Relaxed crystal structures

Ba2CuSe3 (P4/nmm), relaxed in r2SCAN:
{"group": "P4/nmm", "origin": 2, "cell": {"a": 4.147, "c": 18.949}, "sites": [["Ba", "2c", 0.25, 0.25, 0.1666], ["Ba", "2c", 0.25, 0.25, 0.3684], ["Cu", "2a", 0.75, 0.25, 0], ["Se", "2b", 0.75, 0.25, 0.5], ["Se", "2c", 0.25, 0.25, 0.7266], ["Se", "2c", 0.25, 0.25, 0.9249]]}

Ba2CuSe3 (P4/nmm), relaxed in r2SCAN:
{"group": "P4/nmm", "origin": 2, "cell": {"a": 4.666, "c": 16.238}, "sites": [["Ba", "2c", 0.25, 0.25, 0.8185], ["Ba", "2c", 0.25, 0.25, 0.4012], ["Cu", "2c", 0.25, 0.25, 0.057], ["Se", "2a", 0.75, 0.25, 0], ["Se", "2c", 0.25, 0.25, 0.2053], ["Se", "2c", 0.25, 0.25, 0.6068]]}

Ba2CuSe3 (Pnma), relaxed in r2SCAN:
{"group": "Pnma", "cell": {"a": 8.997, "b": 4.433, "c": 17.592}, "sites": [["Ba", "4c", 0.4077, 0.25, 0.7107], ["Ba", "4c", 0.2409, 0.25, 0.4554], ["Cu", "4c", 0.3662, 0.25, 0.1358], ["Se", "4c", 0.3253, 0.25, 0.273], ["Se", "4c", 0.1291, 0.25, 0.0691], ["Se", "4c", 0.018, 0.25, 0.6054]]}

Ba2CuSe3 (Amm2), relaxed in r2SCAN:
{"group": "Amm2", "cell": {"a": 4.389, "b": 12.816, "c": 12.557}, "sites": [["Ba", "2b", 0.5, 0, 0.318], ["Ba", "2b", 0.5, 0, 0.634], ["Ba", "4e", 0.5, 0.1783, -0.0029], ["Cu", "4d", 0, 0.2259, 0.3022], ["Se", "2a", 0, 0, 0.103], ["Se", "2a", 0, 0, 0.9105], ["Se", "4d", 0, 0.1359, 0.4727], ["Se", "4e", 0.5, 0.2651, 0.2385]]}

Ba2CuSe3 (P21/c), no spin, relaxed in r2SCAN:
{"group": "P2_1/c", "cell": {"a": 4.425, "b": 17.979, "c": 9.012, "beta": 86.54}, "sites": [["Ba", "4e", 0.2436, 0.7091, 0.4108], ["Ba", "4e", 0.1876, 0.4511, 0.2186], ["Cu", "4e", 0.2488, 0.1551, 0.4042], ["Se", "4e", 0.2518, 0.2788, 0.3112], ["Se", "4e", 0.3703, 0.0443, 0.0836], ["Se", "4e", 0.2595, 0.6077, 0.0329]]}

Ba2CuSe3 (Immm), relaxed in r2SCAN:
{"group": "Immm", "cell": {"a": 4.501, "b": 5.041, "c": 16.031}, "sites": [["Ba", "4i", 0, 0, 0.3546], ["Cu", "2a", 0, 0, 0], ["Se", "4i", 0, 0, 0.1505], ["Se", "2d", 0.5, 0, 0.5]]}

Ba2CuSe3 (P4/nmm), relaxed in r2SCAN:
{"group": "P4/nmm", "origin": 2, "cell": {"a": 4.664, "c": 96.958}, "sites": [["Cu", "2c", 0.25, 0.25, 0.7654], ["Cu", "2c", 0.25, 0.25, 0.8632], ["Cu", "2c", 0.25, 0.25, 0.9609], ["Cu", "2c", 0.25, 0.25, 0.0587], ["Cu", "2c", 0.25, 0.25, 0.1564], ["Cu", "2c", 0.25, 0.25, 0.2539], ["Se", "2c", 0.25, 0.25, 0.7903], ["Se", "2c", 0.25, 0.25, 0.888], ["Se", "2c", 0.25, 0.25, 0.9857], ["Se", "2c", 0.25, 0.25, 0.0835], ["Se", "2c", 0.25, 0.25, 0.1812], ["Se", "2c", 0.25, 0.25, 0.2787], ["Ba", "2c", 0.25, 0.25, 0.7252], ["Ba", "2c", 0.25, 0.25, 0.8239], ["Ba", "2c", 0.25, 0.25, 0.9217], ["Ba", "2c", 0.25, 0.25, 0.0194], ["Ba", "2c", 0.25, 0.25, 0.1171], ["Ba", "2c", 0.25, 0.25, 0.2149], ["Se", "4f", 0.75, 0.25, 0.0489], ["Se", "4f", 0.75, 0.25, 0.1466], ["Se", "4f", 0.75, 0.25, 0.2443], ["Ba", "2c", 0.25, 0.25, 0.3114], ["Se", "2c", 0.25, 0.25, 0.3456], ["Ba", "2c", 0.25, 0.25, 0.3798], ["Se", "2c", 0.25, 0.25, 0.4141], ["Ba", "2c", 0.25, 0.25, 0.4485], ["Se", "2c", 0.25, 0.25, 0.4828], ["Ba", "2c", 0.25, 0.25, 0.5172], ["Se", "2c", 0.25, 0.25, 0.5516], ["Ba", "2c", 0.25, 0.25, 0.5859], ["Se", "2c", 0.25, 0.25, 0.6203], ["Ba", "2c", 0.25, 0.25, 0.6548], ["Se", "2c", 0.25, 0.25, 0.6896]]}

Ba2CuSe3 (Pnma), relaxed in r2SCAN:
{"group": "Pnma", "cell": {"a": 12.628, "b": 4.404, "c": 12.625}, "sites": [["Ba", "4c", 0.1759, 0.25, 0.4872], ["Ba", "4c", 0.5075, 0.25, 0.6779], ["Cu", "4c", 0.2592, 0.25, 0.2002], ["Se", "4c", 0.1375, 0.25, 0.0517], ["Se", "4c", 0.4443, 0.25, 0.1371], ["Se", "4c", 0.2676, 0.25, 0.784]]}

Ba2CuSe3 (P4/mmm), relaxed in r2SCAN:
{"group": "P4/mmm", "cell": {"a": 4.683, "c": 32.656}, "sites": [["Se", "1a", 0, 0, 0], ["Ba", "1c", 0.5, 0.5, 0], ["Cu", "2g", 0, 0, 0.0745], ["Se", "4i", 0, 0.5, 0.0991], ["Cu", "2h", 0.5, 0.5, 0.1265], ["Se", "2h", 0.5, 0.5, 0.2003], ["Ba", "2g", 0, 0, 0.1893], ["Ba", "2h", 0.5, 0.5, 0.2975], ["Se", "2g", 0, 0, 0.2947], ["Se", "2h", 0.5, 0.5, 0.3986], ["Ba", "2g", 0, 0, 0.3977], ["Ba", "1d", 0.5, 0.5, 0.5], ["Se", "1b", 0, 0, 0.5]]}

Ba2CuSe3 (P4/nmm), relaxed in HSE06:
{"group": "P4/nmm", "origin": 2, "cell": {"a": 4.637, "c": 16.433}, "sites": [["Ba", "2c", 0.25, 0.25, 0.8139], ["Ba", "2c", 0.25, 0.25, 0.4022], ["Cu", "2c", 0.25, 0.25, 0.0617], ["Se", "2a", 0.75, 0.25, 0], ["Se", "2c", 0.25, 0.25, 0.2083], ["Se", "2c", 0.25, 0.25, 0.6056]]}

Ba2CuSe3 (P21/c), relaxed in HSE06:
{"group": "P2_1/c", "cell": {"a": 4.454, "b": 18.042, "c": 9.002, "beta": 86.84}, "sites": [["Ba", "4e", 0.2671, 0.7125, 0.4111], ["Ba", "4e", 0.1841, 0.452, 0.2202], ["Cu", "4e", 0.2358, 0.1555, 0.4091], ["Se", "4e", 0.2288, 0.2791, 0.3125], ["Se", "4e", 0.3724, 0.044, 0.0808], ["Se", "4e", 0.2717, 0.6064, 0.0283]]}

Ba2ZnSe3 (Pnma), no spin, relaxed in r2SCAN:
{"group": "Pnma", "cell": {"a": 12.543, "b": 4.384, "c": 13.167}, "sites": [["Ba", "4c", 0.1757, 0.25, 0.485], ["Ba", "4c", 0.5111, 0.25, 0.6765], ["Zn", "4c", 0.255, 0.25, 0.1966], ["Se", "4c", 0.1326, 0.25, 0.0534], ["Se", "4c", 0.4413, 0.25, 0.1388], ["Se", "4c", 0.2763, 0.25, 0.7939]]}

Ba2ZnSe3 (P4/nmm), no spin, relaxed in r2SCAN:
{"group": "P4/nmm", "origin": 2, "cell": {"a": 4.812, "c": 16.032}, "sites": [["Ba", "2c", 0.25, 0.25, 0.8219], ["Ba", "2c", 0.25, 0.25, 0.4019], ["Zn", "2c", 0.25, 0.25, 0.0561], ["Se", "2a", 0.75, 0.25, 0], ["Se", "2c", 0.25, 0.25, 0.2055], ["Se", "2c", 0.25, 0.25, 0.6077]]}

Ba2CuSe3 (P4/nmm), relaxed in r2SCAN:
{"group": "P4/nmm", "origin": 2, "cell": {"a": 4.665, "c": 64.68}, "sites": [["Ba", "2c", 0.25, 0.25, 0.0258], ["Ba", "2c", 0.25, 0.25, 0.129], ["Ba", "2c", 0.25, 0.25, 0.2345], ["Ba", "2c", 0.25, 0.25, 0.3826], ["Ba", "2c", 0.25, 0.25, 0.5291], ["Ba", "2c", 0.25, 0.25, 0.6756], ["Ba", "2c", 0.25, 0.25, 0.8204], ["Ba", "2c", 0.25, 0.25, 0.9228], ["Cu", "2c", 0.25, 0.25, 0.2949], ["Cu", "2c", 0.25, 0.25, 0.4414], ["Cu", "2c", 0.25, 0.25, 0.5879], ["Cu", "2c", 0.25, 0.25, 0.7341], ["Se", "2c", 0.25, 0.25, 0.0774], ["Se", "2c", 0.25, 0.25, 0.1811], ["Se", "2c", 0.25, 0.25, 0.3322], ["Se", "2c", 0.25, 0.25, 0.4786], ["Se", "2c", 0.25, 0.25, 0.6251], ["Se", "2c", 0.25, 0.25, 0.7713], ["Se", "2c", 0.25, 0.25, 0.8715], ["Se", "2c", 0.25, 0.25, 0.9743], ["Se", "4f", 0.75, 0.25, 0.2803], ["Se", "4f", 0.75, 0.25, 0.4267]]}
